Relaxed structures: amorphous SiO2/HfO2 with an oxide layer of 75% Al and 25% Ra

Each slab has the added oxide between SiO2 below and HfO2 above. Learned potentials melted, quenched and relaxed it. DFT then relaxed only its middle, for up to 12 steps.

A slab (Al6Hf24O107Ra2Si24), relaxed in r2SCAN:
163
Lattice="10.5 0 0 0 10.5 0 0 0 29" pbc="T T F"
O 7.79 6.24 5.339
O 10.41 6.859 5.329
O 4.939 6.402 5.391
O 6.233 4.165 5.564
O 9.533 4.225 5.669
O 2.525 7.428 5.714
O 0.733 9.463 5.7
O 2.498 0.951 5.879
Si 6.339 5.727 5.894
Si 9.263 5.832 5.922
O 10.414 1.648 5.985
O 7.831 2.153 5.961
Si 0.988 7.881 6.049
O 5.089 1.95 6.123
Si 1.001 0.464 6.327
Si 6.422 2.822 6.432
Si 9.294 2.764 6.395
Si 3.802 6.824 6.506
Si 3.625 1.691 6.791
O 2.949 3.075 7.277
O 3.467 5.588 7.539
O 6.349 5.993 7.501
O 9.305 6.053 7.546
O 4.55 7.909 7.471
O 0.857 7.606 7.652
O 0.977 0.293 7.933
O 1.061 4.887 7.888
O 3.947 0.714 8.024
O 9.174 3.035 8.018
O 6.599 3.22 8.018
O 7.126 8.416 7.976
Si 2.572 4.368 8.151
Si 5.906 7.375 8.206
Si 0.24 6.236 8.282
O 9.079 9.995 8.664
O 6.504 0.295 8.769
Si 7.905 3.385 8.996
Si 7.565 9.588 8.995
Si 10.437 0.289 9.168
Si 4.954 0.44 9.27
O 10.249 1.839 9.654
O 2.739 3.98 9.711
O 5.629 7.227 9.796
O 7.999 4.759 9.854
O 0.3 6.409 9.868
O 7.672 2.26 10.149
O 4.72 9.587 10.213
O 4.689 1.65 10.292
O 7.354 9.092 10.518
O 0.518 10.439 10.727
Si 5.848 8.512 10.775
Si 0.113 1.527 11.207
Si 2.421 3.73 11.292
Si 8.06 5.036 11.472
Si 0.415 6.099 11.462
O 1.332 2.518 11.611
Si 7.742 2.239 11.758
O 1.733 5.145 11.784
Si 4.665 1.83 11.909
O 9.597 5.275 11.869
O 6.979 6.13 11.886
O 3.836 3.307 12.021
O 9.237 1.611 12.095
O 6.305 1.712 12.349
O 0.356 7.479 12.262
O 5.714 8.263 12.349
O 7.699 3.733 12.353
O 3.977 0.805 12.872
Ra 2.791 9.06 12.878
Si 6.635 7.085 13.183
O 8.088 7.46 13.746
Al 9.782 7.952 13.655
O 9.573 9.687 13.687
O 5.517 6.569 14.183
O 1.22 0.508 14.417
Si 10.175 0.124 14.811
O 0.556 7.579 14.841
O 9.355 1.487 15.199
Ra 5.43 2.653 15.227
O 2.798 2.539 15.56
O 3.467 7.603 15.58
Al 4.76 6.286 15.757
Al 2.019 1.048 15.891
O 0.274 4.128 16.009
Al 2.027 3.976 16.075
O 6.252 5.074 16.099
O 3.416 5.048 16.154
Hf 1.748 8.173 16.226
O 10.474 9.761 16.218
Al 9.902 2.596 16.418
O 2.96 10.224 16.475
O 0.781 1.595 17.223
O 5.685 1.365 17.642
O 8.907 3.505 17.643
O 1.461 6.595 17.619
O 5.004 6.514 17.69
O 8.642 6.13 17.844
O 8.559 0.993 17.909
O 1.805 3.955 17.947
Hf 6.8 5.144 17.953
O 8.486 8.985 18.007
O 5.069 3.905 18.103
Hf 10.349 5.097 18.079
O 5.048 9.317 18.076
O 1.614 9.195 18.164
Al 3.372 10.064 18.238
Hf 10.178 10.239 18.177
Hf 3.483 5.109 18.296
Hf 6.859 10.36 18.361
O 3.254 1.213 19.009
Hf 5.158 2.346 19.337
Hf 1.609 2.413 19.365
Hf 8.622 2.38 19.43
Hf 8.563 7.556 19.421
Hf 5.076 7.773 19.407
O 6.755 6.528 19.511
Hf 1.549 7.675 19.499
O 10.463 1.22 19.64
O 10.383 6.458 19.636
O 7.01 3.735 19.691
O 3.312 6.543 19.67
O 10.363 3.793 19.761
O 6.869 1.181 19.872
O 3.335 3.681 19.911
O 6.825 8.986 19.93
O 10.284 8.974 19.878
O 3.353 9.064 19.885
O 1.607 2.601 21.533
O 5.105 2.6 21.533
O 8.606 2.6 21.535
O 1.604 7.85 21.535
O 5.106 7.85 21.537
O 8.606 7.85 21.537
O 1.61 5.126 21.727
O 5.106 5.125 21.73
O 8.607 5.123 21.733
O 1.607 10.375 21.729
O 5.109 10.375 21.729
O 8.606 10.374 21.734
Hf 3.357 4.011 22.018
Hf 6.855 4.012 22.018
Hf 10.358 4.012 22.017
Hf 3.357 9.262 22.018
Hf 6.856 9.261 22.023
Hf 10.357 9.261 22.021
Hf 1.608 1.348 23.116
Hf 5.107 1.346 23.117
Hf 8.607 1.347 23.118
Hf 1.608 6.595 23.117
Hf 5.106 6.596 23.119
Hf 8.608 6.596 23.119
O 3.358 0.199 23.543
O 6.856 0.199 23.548
O 10.357 0.199 23.544
O 3.357 2.639 23.49
O 6.853 2.638 23.489
O 10.357 2.638 23.488
O 3.358 5.448 23.546
O 6.855 5.449 23.543
O 10.36 5.446 23.542
O 3.353 7.889 23.488
O 6.856 7.888 23.494
O 10.357 7.886 23.491

A slab (Al6Hf24O107Ra2Si24), relaxed in r2SCAN:
163
Lattice="10.5 0 0 0 10.5 0 0 0 29" pbc="T T F"
O 7.074 5.351 5.328
O 8.519 3.264 5.399
O 4.987 6.878 5.488
O 9.658 9.838 5.519
O 0.181 1.954 5.667
O 0.359 4.674 5.679
O 10.15 7.222 5.69
O 5.812 2.971 5.766
O 3.707 4.437 5.802
O 2.232 6.563 5.757
O 7.643 7.976 5.768
Si 7.146 3.866 5.996
Si 6.57 6.749 5.978
Si 9.993 3.36 6.09
Si 3.713 6.039 6.15
Si 9.18 8.419 6.195
Si 0.029 0.477 6.319
Si 0.732 6.16 6.259
O 3.584 1.677 6.411
Si 4.358 3.107 6.5
O 1.559 10.446 6.527
Si 2.772 0.63 7.369
O 7.267 3.893 7.621
O 6.54 6.491 7.566
O 9.819 3.483 7.701
O 9.779 0.637 7.763
O 3.912 6.239 7.754
O 9.44 8.628 7.814
O 0.684 6.24 7.889
O 3.672 9.899 7.971
O 4.418 3.445 8.07
O 2.139 1.494 8.597
Si 8.556 4.02 8.576
Si 5.299 6.483 8.578
Si 9.726 9.904 8.839
O 8.817 5.601 8.899
Si 10.345 6.122 9.24
O 5.023 7.928 9.257
Si 4.003 9.179 9.396
Si 4.427 3.926 9.604
O 8.302 10.018 9.629
O 5.369 5.269 9.66
O 8.373 3.11 9.906
O 0.147 7.582 9.936
O 0.478 10.311 9.861
Si 1.442 1.225 10.046
O 2.926 4.182 10.194
O 2.572 8.924 10.16
O 0.461 5.041 10.27
O 4.851 10.237 10.279
O 0.302 2.295 10.395
O 4.915 2.694 10.531
Si 1.517 7.878 10.834
O 2.453 6.58 10.898
Si 9.358 2.505 11.046
Si 1.893 5.068 11.075
O 2.581 1.487 11.209
Si 8.221 10.105 11.217
O 8.824 1.06 11.664
O 8.842 8.71 11.749
Si 3.981 2.242 11.806
Si 5.103 10.106 11.865
O 6.794 10.062 12.05
O 9.528 3.586 12.232
O 0.786 8.046 12.315
O 4.392 8.852 12.485
O 4.72 1.002 12.574
O 1.689 4.783 12.619
O 7.073 4.265 12.831
Si 9.73 7.777 12.764
O 4.061 3.449 12.869
O 9.161 6.207 12.875
Si 8.625 4.646 13.047
O 5.081 6.395 13.664
Al 4.628 4.77 13.92
Al 4.615 7.997 14.005
O 9.374 8.596 14.126
Hf 7.482 10.12 14.236
Al 6.888 3.219 14.276
O 7.141 1.516 14.435
Al 1.684 4.943 14.354
O 8.658 3.931 14.632
O 5.928 9.146 14.645
O 10.219 0.802 14.748
O 1.024 3.469 15.027
O 0.956 6.38 15.026
O 3.296 4.961 15.113
O 5.709 4.082 15.21
O 3.325 8.245 15.177
Al 10.079 9.681 15.318
Hf 9.998 2.586 15.597
Al 1.87 7.593 15.852
O 8.405 9.88 16.003
O 0.882 9.112 16.341
Ra 4.333 10.414 16.639
Ra 7.706 5.451 16.881
Hf 4.15 5.137 16.971
O 9.91 3.836 17.287
O 2.386 6.662 17.39
O 5.39 6.669 17.362
O 9.652 1.353 17.486
O 6.421 1.505 17.467
O 2.168 1.167 17.628
O 9.939 6.614 17.601
Hf 7.804 0.112 17.846
O 2.636 4.082 17.891
O 5.315 3.997 18.046
Hf 0.825 5.148 17.988
O 6.544 9.185 18.099
Hf 0.65 10.434 18.11
O 9.319 9.484 18.596
O 4.086 8.87 18.9
Hf 2.42 2.454 19.148
Hf 6.136 2.595 19.117
O 7.846 3.763 19.146
Hf 5.796 7.646 19.078
Hf 9.477 2.696 19.176
Hf 9.662 7.666 19.23
O 1.113 8.886 19.216
Hf 2.671 7.617 19.263
O 0.702 3.746 19.469
O 7.763 6.889 19.52
O 4.262 1.698 19.595
O 0.725 1.203 19.714
O 7.871 1.199 19.657
O 0.837 6.363 19.699
O 4.222 6.366 19.741
O 2.528 2.429 21.335
O 6.033 2.426 21.335
O 9.531 2.429 21.338
O 2.527 7.68 21.337
O 6.032 7.676 21.332
O 9.534 7.677 21.332
O 6.031 5.149 21.525
O 9.532 5.149 21.534
O 2.531 5.15 21.532
O 2.53 10.402 21.534
O 6.032 10.398 21.528
O 9.53 10.4 21.529
Hf 0.779 1.016 21.821
Hf 4.282 1.014 21.818
Hf 7.781 1.016 21.819
Hf 0.782 6.265 21.821
Hf 4.281 6.264 21.817
Hf 7.782 6.263 21.815
Hf 2.531 3.678 22.921
Hf 6.031 3.678 22.918
Hf 9.53 3.678 22.925
Hf 2.53 8.928 22.922
Hf 6.032 8.926 22.918
Hf 9.53 8.927 22.919
O 0.781 2.383 23.296
O 4.28 2.381 23.29
O 7.781 2.383 23.295
O 0.781 4.826 23.348
O 4.282 4.823 23.343
O 7.777 4.826 23.345
O 0.779 7.633 23.295
O 4.283 7.63 23.291
O 7.782 7.632 23.288
O 0.778 10.075 23.346
O 4.282 10.073 23.345
O 7.78 10.074 23.346

A slab (Al6Hf24O107Ra2Si24), relaxed in r2SCAN:
163
Lattice="10.5 0 0 0 10.5 0 0 0 29" pbc="T T F"
O 1.726 0.815 5.358
O 8.563 4.352 5.411
O 8.873 7.211 5.491
O 9.904 9.843 5.479
O 4.494 1.259 5.557
O 7.326 1.817 5.682
O 9.898 2.016 5.716
O 2.766 3.223 5.739
Si 0.227 0.651 6.02
Si 2.967 1.622 6.05
O 5.592 3.574 5.963
O 6.58 5.995 6.02
Si 8.563 2.838 6.097
Si 8.208 5.837 6.067
Si 5.797 2.002 6.224
O 1.761 5.754 6.244
Si 9.53 8.482 6.306
Si 2.728 4.519 6.693
Si 5.654 4.928 6.828
O 0.451 7.987 6.861
O 4.114 5.325 6.954
Si 1.43 6.865 7.395
O 8.553 8.902 7.52
O 0.432 0.506 7.636
O 2.876 1.287 7.644
O 8.64 5.703 7.638
O 8.455 3.114 7.711
O 5.712 1.647 7.795
O 2.737 7.598 8.025
O 2.188 3.916 8.108
O 6.353 4.644 8.275
Si 7.969 4.474 8.485
Si 1.719 0.686 8.619
O 0.811 6.047 8.647
O 6.681 10.021 8.938
Si 8.082 9.222 9.017
Si 5.901 0.905 9.194
Si 1.628 4.824 9.323
O 2.16 9.784 9.256
Si 2.858 8.358 9.434
O 4.434 8.369 9.844
O 9.084 10.243 9.82
O 1.54 1.623 9.929
O 8.243 4.496 10.038
O 8.076 7.889 9.968
O 4.543 0.644 10.072
O 6.757 1.889 10.143
O 0.483 4.189 10.2
O 2.885 5.23 10.256
O 9.462 2.225 10.743
O 2.105 7.643 10.686
Si 9.313 0.646 11.128
Si 10.307 3.444 11.406
Si 2.767 6.346 11.441
Si 4.823 8.24 11.428
Si 1.428 1.356 11.54
Si 7.912 4.625 11.614
Si 7.727 7.618 11.557
Si 4.275 0.523 11.678
O 0.262 0.246 11.775
Si 6.857 1.87 11.761
O 7.297 6.067 11.834
O 6.362 8.455 11.753
O 4.249 6.825 11.95
O 7.996 0.744 12.108
O 2.879 1.145 12.159
O 6.975 3.432 12.178
O 4.146 9.503 12.185
O 0.931 2.715 12.325
O 9.371 4.394 12.316
O 5.455 1.363 12.421
O 1.933 5.804 12.655
O 8.776 8.031 12.668
Al 2.298 5.646 14.321
Al 9.028 8.488 14.324
O 9.406 10.239 14.308
O 7.892 2.3 14.844
O 3.758 4.812 14.821
O 6.454 10.442 14.876
Al 8.065 0.614 14.986
O 0.777 5.363 15.135
O 0.12 8.29 15.052
Ra 5.323 2.625 15.22
Ra 10.33 2.944 15.328
O 2.715 7.016 15.486
O 8.015 8.087 15.763
O 5.463 7.234 15.876
Al 0.038 9.947 15.906
O 1.336 0.637 16.017
Al 4.174 6.114 15.977
Hf 5.61 9.158 16.052
Hf 0.852 6.952 16.341
O 8.939 0.207 16.618
O 3.993 10.016 16.761
O 9.649 6.313 17.374
O 0.707 9.024 17.424
O 4.262 5.275 17.515
Hf 2.524 0.682 17.659
O 6.282 2.071 17.719
O 3.656 2.368 17.662
Hf 7.935 7.394 17.686
O 1.15 2.663 17.794
O 6.654 9.342 17.8
O 7.067 5.569 17.938
O 1.589 5.801 17.929
O 8.744 2.681 18.02
Hf 7.81 0.823 18.165
Hf 2.668 4.1 18.286
Al 7.894 4.135 18.64
O 4.227 7.55 19.107
O 9.225 7.913 19.179
O 4.088 0.382 19.282
Hf 5.104 2.191 19.323
Hf 10.402 2.501 19.325
Hf 5.313 5.839 19.262
Hf 0.114 6.05 19.309
Hf 0.146 9.342 19.349
O 9.401 0.582 19.383
Hf 5.236 9.194 19.397
O 1.435 0.559 19.511
O 9.376 4.426 19.536
O 4.083 4.047 19.687
O 6.654 7.5 19.724
O 6.61 0.589 19.845
O 6.61 3.917 19.804
O 1.344 4.115 19.859
O 1.254 7.668 19.874
O 0.209 2.329 21.447
O 0.207 5.83 21.449
O 0.206 9.328 21.448
O 5.459 2.329 21.453
O 5.456 5.831 21.454
O 5.455 9.33 21.454
O 2.738 2.33 21.647
O 2.735 5.829 21.648
O 2.734 9.33 21.648
O 7.986 2.33 21.651
O 7.984 5.833 21.652
O 7.984 9.331 21.651
Hf 1.623 0.58 21.931
Hf 6.873 0.581 21.939
Hf 1.625 4.078 21.932
Hf 6.874 4.08 21.938
Hf 1.622 7.579 21.932
Hf 6.871 7.581 21.941
Hf 4.209 2.328 23.038
Hf 9.461 2.329 23.035
Hf 4.207 5.828 23.038
Hf 9.46 5.83 23.035
Hf 4.206 9.329 23.038
Hf 9.46 9.329 23.035
O 0.255 0.581 23.403
O 5.504 0.579 23.411
O 0.256 4.077 23.403
O 5.504 4.079 23.408
O 0.255 7.58 23.406
O 5.503 7.58 23.413
O 3.062 0.58 23.461
O 8.315 0.581 23.464
O 3.063 4.08 23.462
O 8.316 4.082 23.463
O 3.062 7.58 23.46
O 8.315 7.582 23.464

A slab (Al6Hf24O107Ra2Si24), relaxed in r2SCAN:
163
Lattice="10.5 0 0 0 10.5 0 0 0 29" pbc="T T F"
O 9.453 1.031 5.348
O 0.976 9.902 5.34
O 2.692 1.472 5.361
O 9.105 8.671 5.547
O 3.424 9.337 5.533
O 3.265 4.152 5.583
O 4.354 6.725 5.606
O 8.498 3.562 5.73
Si 9.963 10.041 5.86
O 0.69 3.065 5.979
O 5.934 4.643 6.018
Si 2.359 10.477 5.955
Si 9.647 2.476 6.143
Si 2.338 2.895 6.111
O 8.193 6.123 6.074
Si 4.397 5.188 6.221
Si 4.208 8.184 6.353
Si 7.524 4.675 6.458
O 5.645 8.907 6.632
Si 8.807 7.499 6.68
O 10.143 7.243 7.543
O 9.979 10.101 7.482
O 2.252 0.192 7.587
O 9.347 2.107 7.706
O 2.799 2.696 7.667
O 3.351 7.867 7.706
O 7.481 0.161 7.834
O 3.961 5.355 7.789
O 7.769 8.031 7.787
Si 6.704 9.219 7.817
O 7.533 4.379 8.044
Si 9.003 0.622 8.263
Si 2.952 1.328 8.532
Si 3.072 6.487 8.542
O 1.5 6.109 8.675
O 4.458 0.77 8.796
Si 0.327 7.264 8.99
O 5.956 9.141 9.236
Si 7.868 3.876 9.536
O 0.975 8.64 9.508
O 9.652 0.528 9.789
O 2.018 1.101 9.844
O 7.404 2.326 9.9
O 9.452 4.016 9.864
Si 4.99 10.237 9.912
O 9.682 6.729 9.979
O 3.443 6.593 10.214
Al 0.934 10.228 10.222
O 6.83 4.745 10.447
O 3.73 9.364 10.426
O 1.489 4.627 10.988
O 5.755 0.543 11.067
O 4.237 4.261 11.062
Si 10.386 4.165 11.227
Si 6.85 1.697 11.336
Si 3.737 7.99 11.258
Si 2.946 5.186 11.374
Al 9.691 1.188 11.512
Si 5.785 4.37 11.623
Si 9.259 6.803 11.553
O 7.677 7.114 11.687
O 10.372 2.726 11.911
O 5.187 7.791 11.868
O 0.348 10.432 11.949
O 9.598 5.289 12.089
O 2.436 8.077 12.147
O 8.091 1.137 12.169
O 6.145 2.896 12.182
O 10.082 7.939 12.221
Si 6.414 7.075 12.672
O 5.96 5.471 12.802
O 3.183 5.885 12.765
Al 10.43 9.201 13.323
Si 2.209 7.221 13.577
O 1.09 6.023 13.888
O 6.612 7.688 14.118
O 1.28 8.543 14.218
O 9.155 9.766 14.376
O 3.308 7.494 14.779
O 9.359 7.2 14.912
Si 0.081 6.2 15.149
Ra 8.724 1.72 15.242
O 9.789 4.824 15.538
Hf 7.94 8.493 15.501
Ra 4.774 5.549 15.591
Al 2.18 8.394 15.896
O 6.925 10.191 16.025
O 7.049 3.802 16.063
Al 8.208 5.17 16.268
O 1.096 6.872 16.28
O 1.84 10.031 16.343
O 7.318 6.673 16.625
O 3.107 7.984 17.618
O 8.506 8.872 17.64
O 0.107 1.723 17.787
O 7.753 1.575 17.925
O 8.4 4.701 17.95
O 2.914 4.91 17.915
O 2.702 1.703 17.976
Hf 6.883 10.106 18.011
Hf 1.356 0.038 18.13
Hf 6.848 3.419 18.136
O 0.406 5.012 18.106
O 5.754 5.193 18.12
O 5.86 8.34 18.087
Hf 1.477 6.736 18.339
O 0.628 8.593 18.285
Hf 1.421 3.318 18.416
Al 6.61 6.766 18.465
O 5.125 10.495 19.027
O 5.143 3.044 19.194
Hf 4.163 8.457 19.297
Hf 9.454 8.596 19.45
Hf 3.924 1.482 19.52
Hf 9.23 1.575 19.459
Hf 4.17 5.032 19.474
Hf 9.451 5.069 19.575
O 7.939 6.789 19.709
O 10.391 10.456 19.686
O 10.472 3.226 19.846
O 5.211 6.788 19.808
O 10.48 6.799 19.815
O 2.686 10.207 19.8
O 7.878 3.298 19.946
O 2.741 6.747 19.931
O 7.894 10.242 19.882
O 2.687 3.32 19.998
O 3.807 1.528 21.584
O 9.058 1.528 21.585
O 3.807 5.022 21.582
O 9.056 5.024 21.587
O 3.805 8.527 21.579
O 9.055 8.526 21.584
O 1.279 1.531 21.78
O 6.529 1.523 21.773
O 1.277 5.026 21.778
O 6.529 5.02 21.778
O 1.278 8.527 21.78
O 6.527 8.522 21.776
Hf 2.397 3.279 22.068
Hf 7.647 3.272 22.066
Hf 2.392 6.776 22.063
Hf 7.643 6.772 22.067
Hf 2.393 10.278 22.066
Hf 7.644 10.274 22.066
Hf 5.061 1.522 23.167
Hf 10.31 1.527 23.171
Hf 5.058 5.02 23.167
Hf 10.309 5.025 23.171
Hf 5.056 8.521 23.165
Hf 10.306 8.525 23.17
O 3.766 3.276 23.543
O 9.015 3.276 23.543
O 3.762 6.777 23.535
O 9.011 6.779 23.542
O 3.763 10.273 23.539
O 9.013 10.276 23.542
O 0.958 3.279 23.596
O 6.208 3.269 23.592
O 0.954 6.775 23.592
O 6.203 6.77 23.591
O 0.955 10.277 23.591
O 6.205 10.272 23.589

A slab (Al6Hf24O107Ra2Si24), relaxed in r2SCAN:
163
Lattice="10.5 0 0 0 10.5 0 0 0 29" pbc="T T F"
O 9.097 1.572 5.223
O 8.231 4.339 5.311
O 7.171 6.848 5.313
O 8.261 9.441 5.368
O 0.413 10.182 5.612
Si 9.341 0.075 5.874
Si 8.939 3.014 6.014
O 5.529 4.785 5.983
Si 7.1 5.345 5.993
Si 7.196 8.347 6
O 5.653 8.899 6.018
O 3.192 10.084 5.964
O 5.599 0.946 6.197
O 2.897 3.779 6.436
O 10.487 3.394 6.525
Si 4.717 10.113 6.584
Si 1.708 10.411 6.595
O 1.726 1.472 7.034
O 7.702 2.66 7.038
Si 4.393 4.19 7.041
Si 1.526 3.075 7.099
Si 6.295 1.896 7.335
O 9.164 0.213 7.491
O 7.702 8.119 7.53
O 7.541 5.536 7.553
O 5.116 2.912 7.737
O 1.435 9.415 7.852
O 4.487 10.1 8.193
O 4.138 5.215 8.274
O 6.744 0.899 8.527
Si 7.386 6.855 8.496
O 1.603 3.578 8.633
Si 8.28 0.438 8.812
O 5.848 6.997 8.995
O 1.821 6.997 9.217
Si 1.654 8.621 9.232
O 2.522 1.175 9.34
Si 3.696 0.073 9.535
O 9.076 1.628 9.588
Si 4.818 5.908 9.571
O 8.399 9.618 9.73
O 8.281 6.709 9.807
Si 2.078 2.624 9.934
O 2.845 9.282 10.06
O 10.352 5.458 10.239
O 0.23 8.346 10.23
Si 0.892 6.635 10.524
O 4.731 0.679 10.582
O 5.66 4.988 10.638
O 0.737 2.533 10.831
O 3.421 2.995 10.837
Si 8.837 5.578 10.84
O 4.031 6.65 10.815
O 8.12 4.165 10.855
Si 9.47 9.326 10.903
Si 9.876 1.675 11.016
O 10.32 0.125 11.294
Si 4.602 2.021 11.51
O 6.133 2.534 11.67
Si 5.207 6.045 11.869
O 1.315 6.606 12.015
O 8.793 2.109 12.126
Si 7.571 3.206 12.085
O 6.404 7.138 12.08
O 8.682 8.682 12.096
O 8.852 6.222 12.342
Si 7.831 7.468 12.796
O 4.138 1.478 12.977
O 4.766 5.337 13.198
O 7.446 3.967 13.466
O 1.028 2.194 13.701
Hf 0.947 6.047 13.955
O 2.936 7.296 14.129
Al 5.282 1.027 14.259
O 7.677 7.796 14.323
O 6.608 0.036 14.36
Al 3.764 5.802 14.524
O 10.106 4.639 14.647
O 2.311 4.817 14.649
Hf 2.491 1.475 14.785
Al 0.066 2.853 14.995
Al 8.349 4.177 14.968
O 2.184 10.098 14.955
O 0.63 7.477 15.199
Al 2.132 8.402 15.208
Al 6.911 9.068 15.278
O 8.918 2.574 15.445
O 4.399 1.731 15.515
O 5.306 8.508 15.765
O 7.431 4.937 16.218
O 4.35 6.036 16.158
O 1.335 2.285 16.253
Si 4.466 7.553 16.701
O 7.689 9.356 16.813
O 2.908 8.155 16.912
Ra 7.054 1.874 17.284
Ra 1.684 5.274 17.473
Hf 6.772 5.35 18.007
O 5.349 3.945 18.139
O 5.29 7.315 18.149
O 0.232 0.079 18.327
Hf 1.389 1.89 18.328
O 10.498 3.369 18.266
O 0.412 7.485 18.293
O 5.665 10.359 18.351
Hf 6.974 8.776 18.524
O 2.807 0.363 18.622
Hf 1.656 9.081 18.593
O 7.963 6.922 18.695
O 2.809 3.099 18.831
O 7.976 4.199 18.934
O 3.234 5.591 19.647
O 8.494 1.697 19.69
O 8.525 9.128 19.734
Hf 4.449 0.032 19.819
Hf 4.38 3.79 19.804
Hf 9.674 7.267 19.782
O 3.236 8.678 19.75
Hf 9.491 3.528 19.918
Hf 9.666 0.228 20.063
Hf 4.365 7.06 20.137
O 0.568 1.859 20.327
O 5.11 1.896 20.301
O 10.349 5.43 20.286
O 5.761 5.488 20.305
O 5.753 8.827 20.359
O 0.558 8.926 20.354
O 2.352 0.149 21.927
O 7.603 0.157 21.933
O 7.604 3.647 21.933
O 2.354 3.653 21.928
O 2.353 7.151 21.932
O 7.603 7.151 21.932
O 5.076 0.153 22.122
O 10.325 0.151 22.122
O 5.076 3.651 22.126
O 10.326 3.653 22.124
O 5.077 7.151 22.127
O 10.325 7.152 22.126
Hf 0.94 1.902 22.409
Hf 6.193 1.902 22.419
Hf 0.941 5.403 22.414
Hf 6.19 5.401 22.416
Hf 0.941 8.902 22.412
Hf 6.19 8.903 22.414
Hf 3.604 0.15 23.512
Hf 8.856 0.151 23.517
Hf 3.604 3.649 23.515
Hf 8.856 3.65 23.517
Hf 3.605 7.15 23.516
Hf 8.855 7.151 23.516
O 2.31 1.902 23.882
O 4.751 1.899 23.941
O 7.561 1.904 23.896
O 10.004 1.9 23.937
O 2.31 5.402 23.889
O 4.752 5.4 23.94
O 7.561 5.403 23.889
O 10.002 5.401 23.94
O 2.31 8.905 23.887
O 4.751 8.901 23.938
O 7.561 8.905 23.887
O 10.002 8.902 23.94

A slab (Al6Hf24O107Ra2Si24), relaxed in r2SCAN:
163
Lattice="10.5 0 0 0 10.5 0 0 0 29" pbc="T T F"
O 8.393 4.509 5.199
O 8.244 7.063 5.189
O 7.973 9.884 5.273
O 0.347 5.81 5.41
O 7.394 2.097 5.541
O 5.726 4.216 5.674
O 3.001 4.612 5.703
Si 9.213 5.822 5.725
O 9.852 1.128 5.877
Si 8.248 0.815 6.05
Si 7.237 3.66 5.978
Si 8.273 8.459 6.03
O 0.649 3.451 6.12
Si 1.443 4.853 6.213
O 4.195 2.248 6.31
Si 4.308 3.884 6.397
O 9.821 8.393 6.467
Si 0.405 1.994 6.757
O 1.873 1.411 7.008
O 1.326 9.439 7.277
Si 3.43 1.327 7.398
O 9.158 5.789 7.352
O 7.431 8.527 7.446
O 3.8 10.243 7.502
O 7.784 0.582 7.603
O 7.485 3.846 7.59
O 1.698 5.361 7.744
Si 0.031 8.687 7.87
O 4.382 4.26 8.001
O 3.086 7.684 8.064
Si 2.68 9.255 8.125
O 10.147 2.132 8.153
Si 8.338 4.94 8.448
Si 7.905 9.722 8.484
Si 1.965 6.646 8.683
O 0.535 7.417 8.74
O 9.495 9.501 8.814
O 3.798 1.893 8.87
Si 4.504 3.303 9.32
O 7.375 5.887 9.28
O 9.475 4.272 9.374
Si 9.803 2.707 9.675
O 2.501 9.671 9.666
O 6.01 2.979 9.79
O 7.044 9.55 9.829
O 1.906 6.312 10.241
O 8.403 2.184 10.361
O 3.772 4.077 10.502
O 0.481 2.567 10.789
Al 0.371 7.003 10.794
Si 7.777 5.962 10.854
Si 7.094 2.953 11
O 9.305 6.362 11.049
Al 3.387 9.902 11.102
O 4.967 8.846 11.214
Si 6.654 8.772 11.202
O 6.814 7.157 11.357
O 7.422 4.51 11.475
Si 3.374 4.789 11.896
O 3.862 6.354 11.89
O 0.391 8.27 11.931
O 3.549 0.833 11.991
O 1.784 4.471 12.069
O 6.493 2.315 12.336
Si 0.819 3.167 12.32
O 2.856 8.719 12.33
Si 4.2 7.809 12.411
O 7.492 9.338 12.43
O 9.902 3.537 13.005
O 4.256 4.239 13.12
O 1.699 2.117 13.245
Si 3.072 1.236 13.48
Al 5.511 3.133 13.548
O 5.164 8.049 13.622
Hf 1.174 8.586 13.682
Hf 8.438 8.482 13.956
O 10.095 9.804 14.075
O 10.232 7.016 14.203
O 4.357 1.894 14.269
Al 8.647 3.414 14.254
O 2.573 10.397 14.383
O 6.86 3.8 14.616
O 1.476 4.811 14.613
O 2.69 7.523 14.72
O 7.321 7.055 14.913
Si 0.101 5.615 14.969
O 8.848 1.919 15.064
Al 5.634 7.61 15.208
O 9.218 4.8 15.31
O 7.866 9.754 15.268
Al 9.322 0.291 15.368
Hf 2.96 5.718 15.792
O 5.01 6.057 15.784
O 0.938 8.765 16.05
Hf 2.964 9.309 16.082
O 4.962 8.894 16.284
Ra 6.276 1.572 16.378
Hf 7.109 5.449 16.421
O 0.79 6.05 16.427
O 9.921 0.384 17
Si 0.801 7.547 17.1
O 3.136 4.361 17.198
O 2.634 0.195 17.378
Ra 0.717 2.962 17.403
O 2.506 7.426 17.419
O 6.901 7.273 17.515
O 6.108 4.131 17.561
O 10.011 7.489 17.963
O 8.364 5.256 18.085
O 7.141 10.397 18.128
Hf 5.93 8.904 18.292
O 8.455 2.388 18.375
Hf 9.067 0.471 18.727
Hf 4.227 3.807 18.889
O 2.923 2.242 19.102
Hf 8.338 7.205 19.094
O 4.11 9.163 19.104
Hf 2.501 0.323 19.349
Hf 7.473 3.786 19.27
O 5.724 2.474 19.379
O 0.511 1.126 19.513
O 4.672 5.655 19.497
Hf 2.905 7.389 19.498
O 9.173 9.153 19.535
O 1.589 5.959 19.72
O 1.569 8.928 19.698
O 6.711 8.315 19.985
O 7.476 5.913 20.539
O 9.618 7.174 20.808
O 9.017 3.278 20.88
O 3.951 3.692 21.09
O 6.582 0.311 21.2
O 9.289 0.415 21.228
O 6.479 3.758 21.209
O 4.019 7.162 21.215
Hf 10.376 9.223 21.165
O 3.969 0.313 21.25
O 1.197 3.785 21.433
Hf 0.527 5.782 21.416
Hf 5.459 2.039 21.586
Hf 5.565 5.573 21.616
Hf 0.127 1.984 21.693
O 1.269 0.127 21.758
Hf 5.366 9.252 21.929
O 1.291 7.73 21.963
Hf 8.14 6.994 22.288
O 6.164 7.521 22.418
Hf 8.051 3.686 22.611
O 9.444 5.418 22.624
Hf 2.745 3.788 22.736
O 8.879 8.894 22.727
Hf 7.919 0.373 22.764
Hf 2.844 0.509 22.897
Hf 2.985 7.135 22.873
O 4.092 2.109 23.126
O 6.813 2.125 23.094
O 4.17 5.401 23.135
O 7.014 5.36 23.113
O 9.288 2.042 23.246
O 1.715 5.544 23.177
O 1.614 2.118 23.298
O 3.546 9.09 23.321
O 6.303 9.929 23.504
